Relaxed point defects in TeY4O4F2 (I4/mmm)

Each is one defect in a periodic cell, named by the atoms that it adds and removes. Nearby atoms may have rearranged, and its site needn't be the most stable one. Unless it was free, the lattice is the bulk crystal's, which may come from another functional.

One interstitial H atom (F18HO36Te9Y36, charge +1), loosely relaxed in r2SCAN:
100
Lattice="11.6207 0 0 0 11.6207 0 5.8104 5.8104 11.7024" pbc="T T T"
Te 3.599 0.002 0.003
H 1.218 0.075 0.004
Te 0.144 3.858 0.005
Te 7.882 3.867 0.004
Te 7.859 7.749 0
Te 0.124 7.821 0.003
Y 1.961 5.819 2.038
Y 5.829 5.817 2.038
Y 9.692 5.818 2.047
Y 1.968 1.989 2.073
Y 5.823 1.964 2.056
Y 9.658 1.987 2.089
Y 1.967 9.647 2.071
Y 5.82 9.67 2.057
Y 9.662 9.654 2.081
O 11.626 1.953 3.139
O 3.896 5.818 3.147
O 11.641 5.82 3.139
O 11.625 9.686 3.14
O 1.928 11.628 3.118
O 5.802 11.628 3.144
O 3.886 1.954 3.162
O 7.739 1.955 3.178
O 1.959 3.898 3.171
O 5.827 3.891 3.166
O 9.694 3.901 3.18
O 7.762 5.818 3.159
O 1.956 7.74 3.172
O 5.826 7.744 3.166
O 9.693 7.74 3.176
O 3.884 9.682 3.162
O 7.74 9.679 3.174
O 9.668 11.629 3.159
Y 3.895 3.896 4.301
Y 7.751 3.895 4.31
Y 11.635 3.894 4.293
Y 3.894 7.739 4.3
Y 7.752 7.741 4.308
Y 11.633 7.744 4.293
Y 3.872 11.628 4.277
Y 7.738 11.626 4.292
Y 11.621 11.629 4.267
F 3.882 5.817 5.848
F 3.881 9.691 5.843
F 11.63 9.695 5.838
F 13.56 11.626 5.832
F 3.88 13.563 5.845
F 11.628 13.56 5.837
F 5.819 3.884 5.866
F 9.691 3.88 5.86
F 13.56 3.885 5.852
F 7.749 5.816 5.872
F 11.619 5.817 5.851
F 5.818 7.749 5.867
F 13.561 7.748 5.85
F 9.691 7.752 5.858
F 7.75 9.696 5.852
F 5.808 11.626 5.853
F 9.692 11.627 5.855
F 7.75 13.559 5.854
Y 5.808 5.818 7.437
Y 9.681 5.816 7.427
Y 13.547 5.814 7.411
Y 5.823 9.702 7.411
Y 9.704 9.705 7.402
Y 13.56 9.704 7.394
Y 9.704 13.548 7.404
Y 13.56 13.55 7.396
Y 5.821 13.552 7.411
O 15.476 5.816 8.544
O 9.695 7.763 8.541
O 13.548 7.763 8.527
O 7.768 9.706 8.531
O 11.636 9.699 8.538
O 15.503 9.708 8.524
O 13.572 11.626 8.544
O 7.766 13.548 8.531
O 15.502 13.548 8.528
O 11.636 13.552 8.539
O 9.694 15.49 8.541
O 13.549 15.488 8.531
O 7.736 5.816 8.585
O 11.611 5.815 8.56
O 5.813 7.761 8.565
O 5.829 11.628 8.564
O 9.705 11.625 8.558
O 5.813 15.494 8.564
Y 7.776 7.799 9.629
Y 11.631 7.772 9.648
Y 15.467 7.795 9.616
Y 7.776 15.455 9.631
Y 11.629 15.479 9.647
Y 15.471 15.461 9.622
Y 7.769 11.628 9.665
Y 11.639 11.625 9.665
Y 15.501 11.626 9.656
Te 13.33 5.807 11.697
Te 16.872 5.84 11.687
Te 9.814 9.665 11.7
Te 9.8 13.569 11.7

One interstitial H atom (F36HO72Te18Y72, charge -1), relaxed in r2SCAN:
199
Lattice="-9.6839 -1.9368 -11.7024 -1.9368 -9.6839 11.7024 -5.8104 9.6839 11.7024" pbc="T T T"
O -9.672 -3.875 -8.565
O -7.742 -1.936 -8.554
Y -9.687 -1.941 -7.436
F -9.687 -3.875 -5.859
F -7.749 -1.939 -5.85
F -9.687 0 -5.854
F -11.622 1.937 -5.85
Y -11.622 -3.872 -4.284
Y -7.747 -3.876 -4.28
Y -11.623 -0.001 -4.281
Y -7.749 -0.004 -4.279
O -11.62 -5.807 -3.153
O -9.687 -3.874 -3.153
O -11.624 -1.936 -3.151
O -7.75 -1.94 -3.148
O -9.688 -0.003 -3.149
O -5.817 -0.002 -3.149
O -11.618 1.935 -3.148
O -7.75 1.933 -3.148
O -13.551 3.872 -3.146
Y -9.685 -5.809 -2.033
Y -9.686 -1.94 -2.032
Y -5.811 -1.941 -2.026
Y -13.559 1.935 -2.027
Y -9.684 1.934 -2.031
Te -11.528 -11.499 0.003
Te -11.617 -7.686 -0.001
Te -7.777 -3.875 0
Te -11.622 -3.836 0
Te -11.679 0.037 -0.002
Te -7.83 -0.042 0.001
Te -4.004 0.098 0
Te -7.689 3.834 -0.002
Te -11.537 3.916 0.002
Y -9.682 -9.687 2.025
Y -9.684 -5.812 2.031
Y -5.81 -5.815 2.024
Y -13.562 -1.937 2.032
Y -9.686 -1.94 2.028
Y -5.81 -1.941 2.024
Y -1.937 -1.939 1.997
Y -13.56 1.936 2.029
Y -9.685 1.935 2.032
Y -5.81 1.933 2.027
Y -1.936 1.934 2.026
Y -13.557 5.81 2.026
Y -9.682 5.809 2.032
O -11.617 -9.68 3.146
O -7.743 -9.687 3.148
O -5.81 -7.754 3.148
O -9.683 -7.746 3.147
O -11.62 -5.808 3.148
O -7.749 -5.814 3.147
O -3.876 -5.82 3.148
O -13.559 -3.873 3.149
O -9.687 -3.875 3.149
O -5.815 -3.88 3.146
O -1.937 -3.888 3.138
O -11.624 -1.937 3.146
O -7.751 -1.941 3.147
O -3.887 -1.94 3.138
O -9.689 -0.003 3.148
O -5.818 -0.003 3.147
O -1.938 0.01 3.138
O -11.618 1.936 3.15
O -7.75 1.933 3.148
O -3.875 1.939 3.148
O -13.551 3.872 3.149
O -9.68 3.872 3.15
O -11.618 5.809 3.149
O -13.561 -0.004 3.151
O -5.807 3.873 3.15
Y -7.746 -7.751 4.277
Y -11.619 -7.749 4.277
Y -11.622 -3.873 4.278
Y -7.747 -3.877 4.276
Y -3.871 -3.875 4.265
Y -11.623 -0.001 4.278
Y -7.749 -0.004 4.276
Y -3.872 -0.006 4.266
Y -15.498 3.875 4.267
Y -11.619 3.873 4.28
Y -7.745 3.869 4.281
Y -3.871 3.87 4.28
Y -11.621 7.745 4.281
F -7.747 -5.813 5.849
F -3.873 -5.812 5.85
F -5.812 -3.874 5.849
F -1.937 -3.873 5.845
F -11.621 -1.939 5.849
F -3.872 -1.939 5.845
F -5.811 -0.004 5.85
F -1.938 -0.003 5.846
F -7.747 1.932 5.85
F -3.874 1.936 5.849
F -7.747 -9.687 5.851
F -9.683 -7.749 5.852
F -5.809 -7.75 5.852
F -11.619 -5.811 5.851
F -13.556 -3.876 5.853
F -9.684 -3.876 5.853
F -7.749 -1.94 5.851
F -13.559 -0.002 5.853
F -9.685 -0.004 5.852
F -15.496 1.935 5.852
F -11.621 1.935 5.852
F -13.557 3.872 5.853
F -9.681 3.87 5.854
F -5.812 3.871 5.852
F -11.62 5.809 5.851
F -7.746 5.81 5.856
F -9.681 7.744 5.86
Y -5.808 -9.69 7.436
Y -13.557 -5.811 7.427
Y -9.682 -5.814 7.425
Y -5.806 -5.814 7.422
Y -1.935 -5.812 7.423
Y -13.558 -1.938 7.427
Y -9.682 -1.942 7.425
Y -5.81 -1.939 7.421
Y -13.559 1.936 7.426
Y -9.685 1.934 7.426
Y -5.812 1.935 7.423
Y -9.681 5.81 7.436
Y -5.813 5.812 7.437
O -5.81 -7.745 8.554
O -11.617 -5.812 8.556
O -7.743 -5.811 8.552
O -3.871 -5.81 8.554
O -13.554 -3.874 8.557
O -9.68 -3.879 8.557
O -5.807 -3.875 8.552
O -15.489 -1.935 8.557
O -11.618 -1.94 8.554
O -7.745 -1.942 8.555
O -3.875 -1.936 8.551
O -13.555 -0.002 8.556
O -9.684 -0.007 8.555
O -5.813 -0.004 8.553
O -15.494 1.939 8.556
O -11.621 1.93 8.556
O -7.749 1.931 8.554
O -3.876 1.932 8.552
O -13.561 3.872 8.555
O -9.687 3.865 8.556
O -5.809 3.866 8.554
O -11.626 5.804 8.554
O -7.747 5.795 8.564
O -9.697 7.744 8.565
O -5.798 7.745 8.565
Y -7.746 -7.752 9.674
Y -3.872 -7.749 9.676
Y -15.495 -3.874 9.679
Y -11.619 -3.875 9.675
Y -7.743 -3.878 9.671
Y -3.872 -3.874 9.672
Y -15.494 -0.001 9.679
Y -11.62 -0.004 9.673
Y -7.747 -0.003 9.675
Y -3.876 0 9.669
Y -11.621 3.871 9.678
Y -7.747 3.87 9.677
Y -7.748 7.744 9.706
Te -5.759 -5.778 11.703
Te -9.682 -1.98 11.705
Te -13.527 -1.94 11.703
Te -5.808 -1.942 11.704
Te -13.555 1.933 11.704
Te -9.679 1.873 11.7
Te -5.86 1.893 11.703
Te -9.772 5.681 11.705
Te -5.683 5.706 11.704
H -7.745 7.744 11.703
Y -7.744 -3.878 13.736
Y -3.873 -3.875 13.731
Y -11.618 -0.006 13.735
Y -7.749 -0.004 13.734
Y -7.748 3.87 13.729
O -3.872 -5.81 14.851
O -9.68 -3.879 14.854
O -5.808 -3.875 14.853
O -11.617 -1.941 14.856
O -7.746 -1.942 14.855
O -9.684 -0.008 14.856
O -5.813 -0.004 14.854
O -7.749 1.931 14.852
O -5.811 3.866 14.852
Y -9.682 -1.943 15.987
Y -5.81 -1.94 15.985
Y -9.685 1.933 15.983
Y -5.814 1.935 15.984
F -5.809 -3.874 17.555
F -7.748 -1.939 17.561
F -9.683 -0.005 17.56
F -5.81 -0.004 17.556
F -7.748 1.934 17.556
Y -7.75 -0.004 19.14
O -9.684 0.009 20.267
O -7.743 1.941 20.258

One interstitial H atom (F36HO72Te18Y72, atomic moments summing to 0.6 μB), relaxed in r2SCAN:
199
Lattice="-9.6839 -1.9368 -11.7024 -1.9368 -9.6839 11.7024 -5.8104 9.6839 11.7024" pbc="T T T"
O -9.678 -3.875 -8.551
O -7.735 -1.936 -8.566
Y -9.671 -1.933 -7.429
F -9.676 -3.873 -5.852
F -11.612 -1.935 -5.851
F -7.739 -1.935 -5.857
F -9.676 0.002 -5.857
F -11.614 1.937 -5.852
Y -11.614 -3.873 -4.282
Y -7.743 -3.873 -4.283
Y -11.61 -0.001 -4.283
Y -7.74 0.003 -4.282
O -9.677 -3.873 -3.152
O -11.61 -1.936 -3.151
O -7.74 -1.935 -3.154
O -11.613 1.935 -3.153
O -7.743 1.94 -3.15
O -13.552 3.871 -3.156
O -11.617 -5.808 -3.147
O -9.673 0.001 -3.149
O -5.802 0.004 -3.148
Y -9.679 -5.804 -2.033
Y -9.677 -1.939 -2.036
Y -5.808 -1.938 -2.039
Y -13.546 1.938 -2.04
Y -9.68 1.94 -2.035
Te -11.743 -7.719 0
Te -7.743 -7.74 0.001
Te -11.599 -3.885 0.002
Te -7.773 -3.856 0.001
Te -3.922 -3.882 -0.001
Te -11.545 -0.034 0.002
Te -7.648 0.023 -0.002
Te -3.753 -0.005 -0.002
Te -11.718 3.816 0
Te -7.847 3.9 -0.002
Y -9.656 -9.662 2.034
Y -9.68 -5.804 2.033
Y -5.809 -5.809 2.031
Y -13.546 -1.939 2.036
Y -9.679 -1.941 2.033
Y -5.807 -1.939 2.038
Y -13.547 1.937 2.04
Y -9.681 1.939 2.035
Y -5.809 1.942 2.039
Y -1.935 1.945 2.04
Y -13.543 5.804 2.038
Y -9.679 5.812 2.033
Y -1.946 -1.95 2.061
O -11.614 -9.68 3.138
O -5.803 -7.744 3.146
O -11.618 -5.807 3.149
O -7.742 -5.807 3.147
O -3.873 -5.81 3.15
O -7.741 -1.936 3.148
O -13.547 -0.001 3.149
O -9.675 -0.001 3.145
O -5.802 0.002 3.147
O -7.744 1.939 3.149
O -9.683 3.872 3.15
O -7.728 -9.679 3.154
O -9.676 -7.733 3.153
O -13.55 -3.869 3.151
O -9.679 -3.873 3.152
O -5.808 -3.875 3.152
O -1.938 -3.881 3.167
O -11.612 -1.937 3.151
O -3.877 -1.94 3.163
O -1.929 0.002 3.152
O -11.614 1.933 3.154
O -3.872 1.941 3.15
O -13.553 3.869 3.156
O -5.812 3.878 3.15
O -11.613 5.807 3.155
Y -11.615 -7.745 4.277
Y -7.737 -7.74 4.281
Y -11.616 -3.873 4.282
Y -7.744 -3.873 4.281
Y -3.878 -3.88 4.292
Y -11.611 -0.003 4.282
Y -7.741 0.001 4.279
Y -3.868 0.005 4.284
Y -15.487 3.873 4.286
Y -11.614 3.872 4.283
Y -7.746 3.878 4.28
Y -3.872 3.88 4.28
Y -11.613 7.749 4.277
F -5.806 -7.744 5.849
F -11.616 -5.809 5.849
F -7.742 -5.808 5.849
F -7.741 -1.936 5.85
F -13.552 0.002 5.85
F -15.487 1.938 5.849
F -11.617 5.811 5.85
F -7.745 5.813 5.843
F -9.681 7.749 5.845
F -7.741 -9.681 5.851
F -9.678 -7.745 5.853
F -3.87 -5.81 5.851
F -13.552 -3.872 5.85
F -9.68 -3.873 5.853
F -5.807 -3.873 5.855
F -1.931 -3.874 5.859
F -15.487 -1.933 5.854
F -11.616 -1.936 5.85
F -3.868 -1.936 5.857
F -9.678 0.001 5.85
F -5.805 0.002 5.855
F -11.615 1.938 5.854
F -7.743 1.939 5.852
F -3.868 1.939 5.852
F -13.55 3.874 5.856
F -9.682 3.874 5.852
F -5.807 3.876 5.853
Y -5.807 -9.679 7.417
Y -13.55 -5.811 7.417
Y -9.684 -5.807 7.421
Y -5.809 -5.804 7.423
Y -1.931 -5.808 7.426
Y -13.55 -1.935 7.423
Y -9.678 -1.935 7.42
Y -5.804 -1.933 7.426
Y -13.546 1.943 7.422
Y -9.68 1.937 7.424
Y -5.804 1.939 7.426
Y -9.689 5.806 7.41
Y -5.803 5.812 7.416
O -5.809 -7.743 8.55
O -3.874 -5.805 8.549
O -13.549 -3.876 8.546
O -13.538 0.004 8.548
O -15.485 1.951 8.549
O -7.75 5.805 8.536
O -9.688 7.745 8.538
O -11.619 -5.812 8.552
O -7.749 -5.806 8.551
O -9.679 -3.87 8.552
O -5.809 -3.87 8.559
O -15.482 -1.935 8.562
O -11.611 -1.935 8.551
O -7.741 -1.932 8.553
O -3.866 -1.933 8.555
O -9.677 0.002 8.553
O -5.802 0.004 8.561
O -11.614 1.939 8.559
O -7.742 1.939 8.557
O -3.863 1.936 8.555
O -13.552 3.877 8.555
O -9.684 3.875 8.553
O -5.806 3.878 8.557
O -11.619 5.809 8.551
O -5.805 7.747 8.551
Y -7.757 7.736 9.641
Y -7.746 -7.741 9.663
Y -3.872 -7.739 9.661
Y -15.479 -3.878 9.663
Y -11.616 -3.872 9.668
Y -7.747 -3.869 9.668
Y -3.867 -3.869 9.672
Y -15.467 0.021 9.667
Y -11.611 -0.001 9.669
Y -7.744 0 9.67
Y -3.86 -0.002 9.668
Y -11.619 3.876 9.672
Y -7.747 3.876 9.663
Te -5.915 -5.817 11.701
Te -13.449 -2.028 11.7
Te -9.612 -1.908 11.701
Te -5.765 -1.915 11.705
H -15.962 -0.5 11.702
Te -9.665 1.936 11.705
Te -5.768 1.987 11.703
Te -5.89 5.872 11.703
Te -5.801 9.611 11.703
Y -7.746 -3.868 13.737
Y -3.867 -3.869 13.734
Y -11.611 0 13.736
Y -7.742 0.001 13.739
Y -7.746 3.875 13.744
O -5.809 -3.869 14.847
O -5.801 0.005 14.85
O -5.805 3.876 14.85
O -3.873 -5.805 14.854
O -9.679 -3.87 14.85
O -11.612 -1.935 14.85
O -7.74 -1.931 14.854
O -9.677 0.003 14.852
O -7.741 1.939 14.854
Y -9.679 -1.935 15.983
Y -5.804 -1.934 15.981
Y -9.68 1.937 15.983
Y -5.802 1.939 15.983
F -5.804 -3.871 17.548
F -7.74 -1.934 17.554
F -9.677 0.004 17.551
F -7.74 1.94 17.558
Y -7.735 0.005 19.129
O -9.677 0.003 20.25
O -7.74 1.94 20.265
